Relaxed structures from a DFT study of Br on O's site in Al2O3 (R-3c)

They can include metastable forms and reference structures, such as a clean host or a free molecule. Learned potentials proposed many of the starting structures, and made any amorphous part.

A periodic cell (76 Al, 1 Br and 113 O atoms, net moment 1 μB), relaxed in HSE06:
190
Lattice="4.7596 10.9917 -4.3321 7.1393 -9.6178 -4.3321 -11.8989 -1.374 -4.3321" pbc="T T T"
O 0.988 1.284 -11.827
Al -0.035 -0.084 -11.006
Al 0.001 -2.784 -10.581
Al 2.419 1.323 -10.578
Al -2.452 1.365 -10.473
O -3.089 -5.38 -9.758
O 6.208 -0.007 -9.751
O -0.92 -4.133 -9.743
O -3.113 -2.864 -9.747
O 1.651 -2.869 -9.747
O -0.733 -1.32 -9.729
O 4.028 -1.27 -9.748
O -3.35 -0.019 -9.705
O 1.45 -0.03 -9.721
O -0.807 1.145 -9.678
O 4.048 1.247 -9.747
O 1.776 2.846 -9.714
O -3.153 2.873 -9.679
O -0.995 4.244 -9.696
O -3.167 5.41 -9.732
Al -4.76 -5.561 -8.953
Al 0 2.755 -8.996
Al 0.013 -5.494 -8.9
Al -2.388 -1.394 -8.888
Al 2.38 -1.391 -8.901
Al 7.129 -1.367 -8.904
Al -4.792 2.747 -8.874
Al 4.745 2.737 -8.898
Al -2.384 6.872 -8.898
Al -2.39 -4.135 -8.425
Al 2.391 -4.133 -8.421
Al -4.767 -0.004 -8.396
Al -0.001 -0.016 -8.386
Al 4.752 -0.011 -8.427
Al 9.5 -0.027 -8.406
Al -2.399 4.128 -8.383
Al 2.388 4.123 -8.415
Al -4.758 8.261 -8.426
O -1.646 -8.353 -7.598
O 0.739 -6.76 -7.576
O -3.981 -6.707 -7.575
O -6.22 -5.518 -7.585
O -1.44 -5.493 -7.582
O 3.309 -5.507 -7.572
O -4.037 -4.229 -7.581
O 0.737 -4.237 -7.582
O 5.472 -4.206 -7.648
O -1.659 -2.65 -7.578
O -6.408 -2.641 -7.583
O 3.107 -2.642 -7.586
O 7.867 -2.627 -7.59
O -3.84 -1.379 -7.57
O 0.921 -1.389 -7.575
O 5.677 -1.377 -7.586
O 10.438 -1.383 -7.581
O -6.405 -0.121 -7.571
O -1.659 -0.134 -7.559
O 3.107 -0.122 -7.59
O 7.846 -0.115 -7.567
O -4.037 1.482 -7.561
O 0.73 1.487 -7.6
O 5.463 1.476 -7.574
O -1.46 2.745 -7.595
O 3.307 2.748 -7.573
O -6.213 2.754 -7.573
O -4.043 4.017 -7.555
O 0.724 4.014 -7.614
O 5.449 4.019 -7.569
O -6.409 5.606 -7.579
O -1.669 5.625 -7.568
O 3.104 5.616 -7.587
O -3.845 6.882 -7.58
O 0.92 6.879 -7.596
O -6.425 8.124 -7.586
O -1.647 8.133 -7.586
O -4.006 9.722 -7.587
O -6.6 -8.348 -7.458
O 10.15 1.457 -7.499
O 7.908 2.764 -7.498
Al -4.807 -8.254 -7.329
Al -0.002 -2.755 -6.751
Al 4.763 -2.757 -6.751
Al 2.378 1.367 -6.753
Al 0.003 5.5 -6.763
Al -2.315 -6.861 -6.718
Al 2.38 -6.874 -6.731
Al -7.222 -6.802 -6.676
Al -4.759 -2.745 -6.744
Al 9.512 -2.749 -6.737
Al 7.071 1.336 -6.694
Al -7.128 1.37 -6.747
Al -2.379 1.375 -6.737
Al -4.757 5.505 -6.731
Al 4.737 5.504 -6.73
Al -2.373 9.605 -6.748
Al 2.348 -9.626 -6.268
Al 0.012 -5.484 -6.262
Al 4.769 -5.496 -6.271
Al -4.757 -5.447 -6.257
Al -7.12 -1.365 -6.254
Al 2.387 -1.387 -6.266
Al 7.133 -1.389 -6.254
Al -9.443 2.777 -6.281
Al 0.005 2.757 -6.306
Al -2.382 6.87 -6.255
Al 2.378 6.879 -6.268
Al 7.093 6.878 -6.251
Al -2.38 -1.378 -6.249
Al 4.74 2.749 -6.247
Al -4.753 2.753 -6.239
O 6.414 -5.494 -5.579
O -10.311 1.39 -5.581
O 1.462 5.513 -5.452
O 3.966 -9.756 -5.379
O 1.636 -8.132 -5.405
O -0.89 -6.851 -5.412
O 3.779 -6.859 -5.376
O -3.1 -5.607 -5.414
O 1.637 -5.589 -5.405
O -5.494 -3.988 -5.416
O -0.733 -4.008 -5.422
O 4.029 -4.013 -5.427
O -8.04 -2.752 -5.425
O 1.46 -2.763 -5.431
O -3.301 -2.747 -5.414
O 6.218 -2.748 -5.418
O -10.204 -1.51 -5.448
O -5.477 -1.477 -5.413
O -0.719 -1.489 -5.424
O 4.031 -1.495 -5.421
O -7.846 0.116 -5.422
O -3.096 0.112 -5.402
O 1.662 0.105 -5.449
O 6.394 0.094 -5.408
O -5.665 1.374 -5.407
O -0.92 1.38 -5.442
O 3.835 1.362 -5.423
O -7.823 2.645 -5.423
O -3.101 2.636 -5.412
O 1.654 2.64 -5.445
O 6.374 2.627 -5.381
O -5.482 4.235 -5.403
O -0.722 4.242 -5.448
O 4.027 4.248 -5.427
O -3.306 5.495 -5.42
O 6.199 5.497 -5.404
O -0.722 6.773 -5.432
O 4.026 6.759 -5.417
O 1.645 8.357 -5.415
O 6.404 8.365 -5.419
O 3.838 9.569 -5.444
Br 6.454 -8.146 -5.225
Al -2.385 -4.122 -4.576
Al 2.391 -4.104 -4.577
Al -4.745 0.006 -4.572
Al 0.017 0.023 -4.646
Al 4.751 -0.013 -4.573
Al -9.534 0.065 -4.629
Al -2.363 4.125 -4.584
Al 2.385 4.135 -4.609
Al 4.758 8.229 -4.563
Al 4.403 -8.283 -4.411
Al 2.285 -6.805 -4.076
Al -0.003 -2.773 -4.124
Al 4.787 -2.761 -4.11
Al -4.761 -2.741 -4.099
Al -7.13 1.373 -4.1
Al -2.355 1.376 -4.088
Al 2.398 1.386 -4.107
Al -0.006 5.531 -4.134
Al 4.761 5.497 -4.09
O -1.651 -2.86 -3.259
O 3.13 -2.873 -3.261
O 0.809 -1.326 -3.314
O -1.428 -0.042 -3.268
O 3.32 0.001 -3.261
O 0.745 1.242 -3.306
O -1.621 2.867 -3.276
O 3.16 2.881 -3.314
O 0.978 4.195 -3.34
O 3.131 5.405 -3.252
O 3.063 -5.366 -3.229
O 0.908 -4.119 -3.246
O -4.031 -1.261 -3.247
O -6.209 0.001 -3.248
O -4.01 1.259 -3.231
Al 0.118 2.917 -2.472
Al -2.391 -1.385 -2.408
Al 2.468 -1.398 -2.418
Al 0.12 -0.237 -2.088

The perfect supercell (76 Al and 114 O atoms), relaxed in HSE06:
190
Lattice="4.7596 10.9917 -4.3321 7.1393 -9.6178 -4.3321 -11.8989 -1.374 -4.3321" pbc="T T T"
Al 0 0 -11.071
Al 0 -2.748 -10.589
Al -2.38 1.374 -10.589
Al 2.38 1.374 -10.589
O -3.108 -5.384 -9.747
O -0.923 -4.122 -9.747
O -3.108 -2.86 -9.747
O 1.651 -2.86 -9.747
O -0.729 -1.262 -9.747
O 4.031 -1.262 -9.747
O -3.302 0 -9.747
O 1.457 0 -9.747
O 6.217 0 -9.747
O -0.729 1.262 -9.747
O 4.031 1.262 -9.747
O -3.108 2.86 -9.747
O 1.651 2.86 -9.747
O -0.923 4.122 -9.747
O -3.108 5.384 -9.747
Al -4.76 -5.496 -8.905
Al 0 -5.496 -8.905
Al -2.38 -1.374 -8.905
Al 2.38 -1.374 -8.905
Al 7.139 -1.374 -8.905
Al -4.76 2.748 -8.905
Al 0 2.748 -8.905
Al 4.76 2.748 -8.905
Al -2.38 6.87 -8.905
Al -4.76 -8.244 -8.423
Al -2.38 -4.122 -8.423
Al 2.38 -4.122 -8.423
Al -4.76 0 -8.423
Al 0 0 -8.423
Al 4.76 0 -8.423
Al 9.519 0 -8.423
Al -2.38 4.122 -8.423
Al 2.38 4.122 -8.423
Al -4.76 8.244 -8.423
O -3.837 -9.618 -7.581
O -6.411 -8.356 -7.581
O -1.651 -8.356 -7.581
O -4.031 -6.758 -7.581
O 0.729 -6.758 -7.581
O -6.217 -5.496 -7.581
O -1.457 -5.496 -7.581
O 3.302 -5.496 -7.581
O -4.031 -4.234 -7.581
O 0.729 -4.234 -7.581
O 5.488 -4.234 -7.581
O -6.411 -2.636 -7.581
O -1.651 -2.636 -7.581
O 3.108 -2.636 -7.581
O 7.868 -2.636 -7.581
O -3.837 -1.374 -7.581
O 0.923 -1.374 -7.581
O 5.682 -1.374 -7.581
O 10.442 -1.374 -7.581
O -6.411 -0.112 -7.581
O -1.651 -0.112 -7.581
O 3.108 -0.112 -7.581
O 7.868 -0.112 -7.581
O -4.031 1.486 -7.581
O 0.729 1.486 -7.581
O 5.488 1.486 -7.581
O 10.248 1.486 -7.581
O -6.217 2.748 -7.581
O -1.457 2.748 -7.581
O 3.302 2.748 -7.581
O 8.062 2.748 -7.581
O -4.031 4.01 -7.581
O 0.729 4.01 -7.581
O 5.488 4.01 -7.581
O -6.411 5.608 -7.581
O -1.651 5.608 -7.581
O 3.108 5.608 -7.581
O -3.837 6.87 -7.581
O 0.923 6.87 -7.581
O -6.411 8.132 -7.581
O -1.651 8.132 -7.581
O -4.031 9.73 -7.581
Al -7.139 -6.87 -6.739
Al -2.38 -6.87 -6.739
Al 2.38 -6.87 -6.739
Al -4.76 -2.748 -6.739
Al 0 -2.748 -6.739
Al 4.76 -2.748 -6.739
Al 9.519 -2.748 -6.739
Al -7.139 1.374 -6.739
Al -2.38 1.374 -6.739
Al 2.38 1.374 -6.739
Al 7.139 1.374 -6.739
Al -4.76 5.496 -6.739
Al 0 5.496 -6.739
Al 4.76 5.496 -6.739
Al -2.38 9.618 -6.739
Al 2.38 -9.618 -6.257
Al -4.76 -5.496 -6.257
Al 0 -5.496 -6.257
Al 4.76 -5.496 -6.257
Al -7.139 -1.374 -6.257
Al -2.38 -1.374 -6.257
Al 2.38 -1.374 -6.257
Al 7.139 -1.374 -6.257
Al -9.519 2.748 -6.257
Al -4.76 2.748 -6.257
Al 0 2.748 -6.257
Al 4.76 2.748 -6.257
Al -2.38 6.87 -6.257
Al 2.38 6.87 -6.257
Al 7.139 6.87 -6.257
O 4.031 -9.73 -5.415
O 1.651 -8.132 -5.415
O 6.411 -8.132 -5.415
O -0.923 -6.87 -5.415
O 3.837 -6.87 -5.415
O -3.108 -5.608 -5.415
O 1.651 -5.608 -5.415
O 6.411 -5.608 -5.415
O -5.488 -4.01 -5.415
O -0.729 -4.01 -5.415
O 4.031 -4.01 -5.415
O -8.062 -2.748 -5.415
O -3.302 -2.748 -5.415
O 1.457 -2.748 -5.415
O 6.217 -2.748 -5.415
O -10.248 -1.486 -5.415
O -5.488 -1.486 -5.415
O -0.729 -1.486 -5.415
O 4.031 -1.486 -5.415
O -7.868 0.112 -5.415
O -3.108 0.112 -5.415
O 1.651 0.112 -5.415
O 6.411 0.112 -5.415
O -10.442 1.374 -5.415
O -5.682 1.374 -5.415
O -0.923 1.374 -5.415
O 3.837 1.374 -5.415
O -7.868 2.636 -5.415
O -3.108 2.636 -5.415
O 1.651 2.636 -5.415
O 6.411 2.636 -5.415
O -5.488 4.234 -5.415
O -0.729 4.234 -5.415
O 4.031 4.234 -5.415
O -3.302 5.496 -5.415
O 1.457 5.496 -5.415
O 6.217 5.496 -5.415
O -0.729 6.758 -5.415
O 4.031 6.758 -5.415
O 1.651 8.356 -5.415
O 6.411 8.356 -5.415
O 3.837 9.618 -5.415
Al 4.76 -8.244 -4.573
Al -2.38 -4.122 -4.573
Al 2.38 -4.122 -4.573
Al -9.519 0 -4.573
Al -4.76 0 -4.573
Al 0 0 -4.573
Al 4.76 0 -4.573
Al -2.38 4.122 -4.573
Al 2.38 4.122 -4.573
Al 4.76 8.244 -4.573
Al 2.38 -6.87 -4.091
Al -4.76 -2.748 -4.091
Al 0 -2.748 -4.091
Al 4.76 -2.748 -4.091
Al -7.139 1.374 -4.091
Al -2.38 1.374 -4.091
Al 2.38 1.374 -4.091
Al 0 5.496 -4.091
Al 4.76 5.496 -4.091
O 3.108 -5.384 -3.249
O 0.923 -4.122 -3.249
O -1.651 -2.86 -3.249
O 3.108 -2.86 -3.249
O -4.031 -1.262 -3.249
O 0.729 -1.262 -3.249
O -6.217 0 -3.249
O -1.457 0 -3.249
O 3.302 0 -3.249
O -4.031 1.262 -3.249
O 0.729 1.262 -3.249
O -1.651 2.86 -3.249
O 3.108 2.86 -3.249
O 0.923 4.122 -3.249
O 3.108 5.384 -3.249
Al -2.38 -1.374 -2.407
Al 2.38 -1.374 -2.407
Al 0 2.748 -2.407
Al 0 0 -1.925

A periodic cell (76 Al, 1 Br and 113 O atoms, charge +1), relaxed in HSE06:
190
Lattice="4.7596 10.9917 -4.3321 7.1393 -9.6178 -4.3321 -11.8989 -1.374 -4.3321" pbc="T T T"
Al -0.027 0.002 -11.061
Al -0.003 -2.745 -10.584
Al 2.37 1.378 -10.593
Al -2.389 1.387 -10.495
O -3.109 -2.857 -9.751
O 1.649 -2.861 -9.756
O -0.736 -1.258 -9.75
O 4.017 -1.265 -9.761
O 1.446 0.001 -9.757
O 6.191 -0.008 -9.75
O 4.016 1.258 -9.757
O -3.1 -5.379 -9.747
O -0.92 -4.12 -9.745
O -3.326 0.007 -9.717
O -0.73 1.265 -9.732
O -3.125 2.868 -9.706
O 1.648 2.867 -9.747
O -0.922 4.129 -9.74
O -3.115 5.383 -9.742
Al -4.748 -5.456 -8.909
Al 0.01 -5.49 -8.902
Al -2.387 -1.375 -8.902
Al 2.373 -1.376 -8.92
Al 7.12 -1.367 -8.907
Al -4.778 2.743 -8.883
Al 4.736 2.732 -8.901
Al 0.002 2.758 -8.896
Al -2.376 6.864 -8.9
Al -2.371 -4.118 -8.422
Al 2.39 -4.131 -8.421
Al -4.764 0.002 -8.396
Al 0.002 -0.001 -8.422
Al 4.748 -0.008 -8.43
Al 9.492 -0.037 -8.409
Al -2.39 4.122 -8.405
Al 2.376 4.126 -8.415
Al -4.765 8.235 -8.431
Al -4.742 -8.107 -8.262
O -3.849 -9.587 -7.562
O -1.658 -8.349 -7.587
O 0.734 -6.762 -7.573
O -6.204 -5.498 -7.575
O -1.448 -5.492 -7.58
O 3.317 -5.509 -7.566
O -4.026 -4.219 -7.584
O 0.735 -4.24 -7.589
O 5.502 -4.24 -7.579
O -6.402 -2.642 -7.584
O -1.649 -2.635 -7.59
O 3.115 -2.644 -7.59
O 7.869 -2.626 -7.585
O -3.835 -1.373 -7.574
O 0.926 -1.38 -7.6
O 5.674 -1.38 -7.587
O 10.438 -1.38 -7.581
O -6.409 -0.117 -7.568
O -1.65 -0.11 -7.581
O 3.105 -0.121 -7.597
O 7.843 -0.109 -7.567
O -4.036 1.488 -7.565
O 0.726 1.488 -7.585
O 5.462 1.479 -7.574
O -6.218 2.749 -7.567
O 3.288 2.743 -7.583
O -1.458 2.751 -7.578
O -4.037 4.012 -7.565
O 0.725 4.013 -7.582
O 5.438 4.015 -7.57
O -6.412 5.61 -7.58
O -1.656 5.61 -7.579
O 3.101 5.607 -7.577
O -3.844 6.869 -7.585
O 0.917 6.876 -7.583
O -6.432 8.147 -7.601
O -1.66 8.132 -7.585
O -4.051 9.733 -7.602
O -6.459 -8.348 -7.518
O -3.994 -6.695 -7.54
O 10.149 1.471 -7.524
O 7.915 2.794 -7.481
Al 0.007 -2.752 -6.767
Al 2.377 1.363 -6.756
Al -2.346 -6.858 -6.713
Al 2.379 -6.878 -6.732
Al -7.157 -6.849 -6.712
Al 4.762 -2.756 -6.747
Al -4.754 -2.744 -6.739
Al 9.518 -2.746 -6.735
Al -7.135 1.371 -6.736
Al -2.381 1.376 -6.741
Al 7.082 1.352 -6.688
Al -4.762 5.497 -6.733
Al -0.002 5.501 -6.748
Al 4.739 5.501 -6.725
Al -2.402 9.611 -6.748
Al 2.337 -9.634 -6.267
Al 0.001 -5.495 -6.264
Al -7.119 -1.365 -6.257
Al -2.377 -1.379 -6.261
Al 2.392 -1.392 -6.279
Al 7.14 -1.376 -6.263
Al -9.475 2.77 -6.251
Al 0.005 2.759 -6.267
Al 7.126 6.85 -6.254
Al -2.387 6.87 -6.259
Al 2.377 6.864 -6.262
Al -4.754 -5.478 -6.238
Al 4.774 -5.505 -6.241
Al -4.755 2.749 -6.242
Al 4.741 2.748 -6.249
O -10.213 -1.528 -5.462
O 1.666 0.1 -5.456
O 3.837 9.528 -5.461
O 3.948 -9.772 -5.371
Br 6.321 -8.291 -5.415
O 1.634 -8.134 -5.403
O -0.922 -6.87 -5.413
O 3.785 -6.865 -5.372
O -3.103 -5.601 -5.403
O 1.634 -5.598 -5.407
O 6.432 -5.592 -5.39
O -5.486 -4.006 -5.41
O -0.734 -4.018 -5.427
O 4.045 -4.021 -5.416
O -8.037 -2.759 -5.426
O 1.468 -2.776 -5.45
O -3.301 -2.746 -5.416
O 6.221 -2.742 -5.42
O -5.482 -1.484 -5.413
O -0.711 -1.502 -5.446
O 4.034 -1.498 -5.421
O -7.868 0.112 -5.418
O -3.101 0.109 -5.412
O 6.404 0.101 -5.406
O -10.43 1.396 -5.442
O -5.677 1.372 -5.404
O -0.92 1.377 -5.43
O 3.836 1.364 -5.417
O -7.85 2.639 -5.409
O -3.102 2.631 -5.406
O 1.654 2.639 -5.421
O 6.376 2.627 -5.381
O -5.481 4.234 -5.406
O -0.724 4.239 -5.419
O 4.025 4.232 -5.409
O -3.3 5.495 -5.41
O 1.456 5.504 -5.427
O 6.208 5.487 -5.406
O 4.025 6.742 -5.412
O -0.735 6.763 -5.42
O 1.638 8.347 -5.416
O 6.415 8.346 -5.424
Al 0.016 0.001 -4.669
Al -2.386 -4.121 -4.573
Al 2.396 -4.114 -4.581
Al -9.523 0.006 -4.594
Al -4.753 0 -4.575
Al 4.762 -0.015 -4.574
Al -2.374 4.122 -4.574
Al 2.388 4.133 -4.589
Al 4.761 8.207 -4.56
Al 4.378 -8.291 -4.389
Al 2.275 -6.802 -4.073
Al 0.003 -2.804 -4.143
Al 4.782 -2.757 -4.101
Al -4.768 -2.749 -4.095
Al -7.139 1.375 -4.088
Al -2.365 1.355 -4.102
Al 2.411 1.367 -4.117
Al -0.004 5.532 -4.119
Al 4.762 5.488 -4.082
O 0.922 -4.137 -3.252
O -1.646 -2.876 -3.266
O 3.142 -2.891 -3.26
O 0.843 -1.365 -3.35
O -1.422 -0.09 -3.307
O 3.326 -0.011 -3.264
O 0.762 1.224 -3.312
O -1.615 2.865 -3.269
O 3.111 2.863 -3.252
O 0.962 4.184 -3.291
O 3.092 -5.381 -3.234
O -4.041 -1.267 -3.249
O -6.223 -0.003 -3.248
O -4.01 1.251 -3.23
O 3.122 5.391 -3.241
Al 0.115 2.831 -2.566
Al -2.404 -1.41 -2.423
Al 2.496 -1.422 -2.425
Al 0.15 -0.354 -2.11

A periodic cell (76 Al, 1 Br and 113 O atoms, charge +2, net moment 1 μB), relaxed in HSE06:
190
Lattice="4.7596 10.9917 -4.3321 7.1393 -9.6178 -4.3321 -11.8989 -1.374 -4.3321" pbc="T T T"
Al 0.018 -0.008 -11.069
Al 0.001 -2.743 -10.598
Al -2.327 1.367 -10.578
Al 2.361 1.376 -10.573
O -0.938 -4.096 -9.752
O -3.126 -2.835 -9.77
O -0.723 -1.262 -9.762
O -0.699 1.263 -9.753
O -3.119 2.834 -9.779
O -0.925 4.111 -9.753
O -3.119 -5.37 -9.748
O 1.64 -2.879 -9.746
O 3.999 -1.395 -9.667
O -3.288 0.018 -9.732
O 1.465 -0.019 -9.737
O 3.992 1.194 -9.686
O 1.662 2.865 -9.743
O -3.115 5.368 -9.749
O 6.182 -0.116 -9.584
Al 7.127 1.345 -9.052
Al -4.763 -5.513 -8.892
Al 0.009 -5.425 -8.914
Al 7.146 -1.479 -8.882
Al -2.358 -1.376 -8.915
Al 2.331 -1.421 -8.864
Al 0.013 2.749 -8.904
Al -4.763 2.769 -8.913
Al 4.688 2.768 -8.888
Al -2.411 6.845 -8.905
Al -4.747 -8.239 -8.422
Al -2.389 -4.127 -8.421
Al 2.396 -4.149 -8.412
Al 0.018 0.002 -8.426
Al 9.581 0.002 -8.416
Al -2.372 4.105 -8.432
Al 2.374 4.137 -8.421
Al -4.784 8.223 -8.442
Al 4.738 -0.086 -8.334
Al -4.746 0.003 -8.342
O 7.845 0.02 -7.665
O 5.61 1.443 -7.652
O 7.973 2.653 -7.672
O -3.83 -9.614 -7.576
O -6.432 -8.372 -7.588
O -1.651 -8.347 -7.59
O -4.032 -6.759 -7.576
O 0.735 -6.749 -7.6
O -6.218 -5.506 -7.567
O -1.453 -5.496 -7.589
O 3.317 -5.512 -7.582
O -4.033 -4.232 -7.576
O 0.733 -4.233 -7.586
O 5.492 -4.243 -7.572
O 3.094 -2.662 -7.553
O -6.413 -2.635 -7.579
O -1.644 -2.643 -7.591
O 7.864 -2.62 -7.572
O -3.82 -1.378 -7.587
O 0.921 -1.38 -7.573
O 10.433 -1.371 -7.584
O -6.41 -0.112 -7.586
O -1.625 -0.117 -7.617
O -4.016 1.494 -7.59
O 0.752 1.483 -7.583
O 10.257 1.5 -7.569
O -1.429 2.741 -7.611
O 3.324 2.735 -7.575
O -6.213 2.766 -7.617
O -4.032 4.015 -7.604
O 0.744 4.005 -7.579
O -6.423 5.613 -7.586
O -1.648 5.574 -7.578
O 3.102 5.619 -7.583
O -3.844 6.856 -7.578
O 0.906 6.868 -7.587
O -6.421 8.126 -7.59
O -4.077 9.689 -7.554
O 5.685 -1.419 -7.499
O 3.108 -0.139 -7.546
O 5.464 4.013 -7.546
O -1.668 8.071 -7.542
Al 2.438 -6.963 -6.799
Al -4.762 -2.743 -6.76
Al -7.125 1.394 -6.812
Al -2.336 1.382 -6.777
Al -7.146 -6.873 -6.74
Al -2.384 -6.856 -6.734
Al 0.011 -2.758 -6.732
Al 4.738 -2.791 -6.706
Al 9.52 -2.74 -6.735
Al 2.385 1.363 -6.727
Al -4.78 5.491 -6.741
Al 0.017 5.477 -6.738
Al 4.749 5.521 -6.736
Al -2.594 9.338 -6.597
Al 7.149 1.375 -6.535
Al -4.768 -5.5 -6.254
Al 0.021 -5.499 -6.263
Al 4.758 -5.51 -6.261
Al -2.333 -1.398 -6.295
Al 0.026 2.745 -6.259
Al -9.537 2.771 -6.277
Al -4.727 2.777 -6.279
Al -2.371 6.748 -6.25
Al 2.371 6.889 -6.265
Al 7.134 6.871 -6.263
Al -7.142 -1.361 -6.249
Al 2.383 -1.386 -6.229
Al 7.099 -1.426 -6.206
Al 4.745 2.801 -6.225
O -3.003 0.113 -5.516
O -5.691 1.405 -5.495
O -7.878 2.716 -5.468
O -3.051 2.659 -5.493
O 4.038 -9.72 -5.381
O 6.437 -8.135 -5.416
O -0.929 -6.868 -5.42
O 3.836 -6.895 -5.429
O -3.114 -5.604 -5.415
O 1.652 -5.607 -5.415
O 6.41 -5.621 -5.404
O -5.511 -4.011 -5.415
O -0.729 -4.012 -5.418
O 4.03 -4.028 -5.403
O 6.208 -2.778 -5.38
O -8.058 -2.741 -5.403
O -3.3 -2.747 -5.427
O 1.455 -2.75 -5.407
O -10.242 -1.487 -5.416
O -5.472 -1.462 -5.45
O -0.714 -1.491 -5.42
O 4.03 -1.499 -5.392
O -7.874 0.15 -5.415
O 1.67 0.113 -5.404
O 6.426 0.099 -5.388
O -10.43 1.385 -5.414
O -0.879 1.376 -5.423
O 3.873 1.373 -5.437
O 1.674 2.637 -5.417
O 6.399 2.635 -5.396
O -5.488 4.236 -5.427
O -0.711 4.221 -5.415
O 4.017 4.258 -5.408
O -3.312 5.455 -5.41
O 1.457 5.509 -5.414
O 6.209 5.506 -5.424
O -0.737 6.712 -5.401
O 4.022 6.773 -5.423
O 1.63 8.375 -5.419
O 6.411 8.357 -5.418
O 3.834 9.628 -5.412
O 1.628 -8.099 -5.301
Al -4.589 0.093 -4.777
Al 4.814 -8.211 -4.592
Al -2.377 -4.119 -4.574
Al 2.374 -4.117 -4.58
Al -9.529 -0.004 -4.574
Al 0.018 -0.007 -4.577
Al 4.753 -0.011 -4.559
Al -2.369 4.102 -4.575
Al 2.376 4.136 -4.577
Al 4.762 8.24 -4.583
Al -7.256 1.557 -4.243
Al 2.337 -6.81 -4.101
Al -4.812 -2.81 -4.14
Al 4.758 -2.759 -4.07
Al -0.008 -2.745 -4.087
Al -2.304 1.409 -4.121
Al 2.381 1.382 -4.087
Al -0.007 5.465 -4.086
Al 4.749 5.511 -4.098
O -3.94 -1.317 -3.465
O -3.954 1.353 -3.47
O 0.918 -4.116 -3.25
O -1.616 2.872 -3.254
O 3.115 2.871 -3.262
O 3.096 5.401 -3.258
O 3.105 -5.389 -3.248
O 3.108 -2.864 -3.24
O -1.671 -2.837 -3.245
O 0.733 -1.261 -3.248
O -1.452 0.007 -3.247
O 3.31 0.012 -3.242
O 0.74 1.263 -3.246
O 0.929 4.124 -3.246
Br -6.062 -0.02 -3.021
Al 2.386 -1.372 -2.414
Al -2.395 -1.329 -2.38
Al 0.015 2.747 -2.402
Al 0.015 -0.001 -1.939
